Relaxed surfaces of AgSbSe (P21/c)

Miller indices refer to the conventional cell with roughly a = 8.2 Å, b = 4.3 Å, c = 8.6 Å, beta = 92.1°. A slab's termination, or an adsorbate's site, needn't be the most stable one. Unless it was free, the lattice is the bulk crystal's, which may come from another functional.

A (001) slab (8 Ag, 8 Sb and 8 Se atoms), relaxed in r2SCAN:
24
Lattice="4.3242 0 0 0 8.2309 0 0 0 30.2731" pbc="T T F"
Sb 3.537 4.37 7.319
Se 4.31 1.885 7.528
Ag 2.408 0.603 8.521
Sb 1.341 4.475 9.246
Se 1.515 6.985 10
Ag 0.373 1.636 10.28
Ag 3.624 7.273 11.603
Sb 3.186 4.157 11.944
Se 2.48 1.602 12.049
Sb 1.021 4.316 13.869
Se 0.419 6.874 14
Ag 1.568 1.234 14.518
Ag 2.756 6.997 15.755
Se 3.905 1.357 16.273
Sb 3.303 3.915 16.404
Se 1.844 6.629 18.224
Sb 1.138 4.074 18.329
Ag 0.701 0.958 18.67
Ag 3.951 6.595 19.993
Se 2.809 1.246 20.273
Sb 2.984 3.756 21.027
Ag 1.916 7.628 21.752
Se 0.015 6.346 22.745
Sb 0.787 3.861 22.954

A (100) slab (8 Ag, 8 Sb and 8 Se atoms), relaxed in r2SCAN:
24
Lattice="4.3242 0 0 0 8.6006 0 0 0 28.4885" pbc="T T F"
Se 2.498 2.495 7.319
Se 3.989 6.795 7.319
Ag 1.254 0.228 7.397
Ag 0.908 4.529 7.397
Sb 3.155 2.803 9.853
Sb 3.331 7.104 9.853
Sb 0.996 0.951 10.295
Sb 1.166 5.251 10.295
Se 0.332 1.228 12.831
Se 1.83 5.529 12.831
Ag 3.623 3.623 13.032
Ag 2.863 7.923 13.032
Ag 1.461 0.678 15.456
Ag 0.701 4.978 15.456
Se 2.495 3.072 15.658
Se 3.992 7.372 15.658
Sb 3.158 3.35 18.194
Sb 3.328 7.65 18.194
Sb 0.993 1.497 18.635
Sb 1.169 5.797 18.635
Ag 3.417 4.072 21.092
Ag 3.07 8.372 21.092
Se 0.336 1.806 21.17
Se 1.827 6.106 21.17
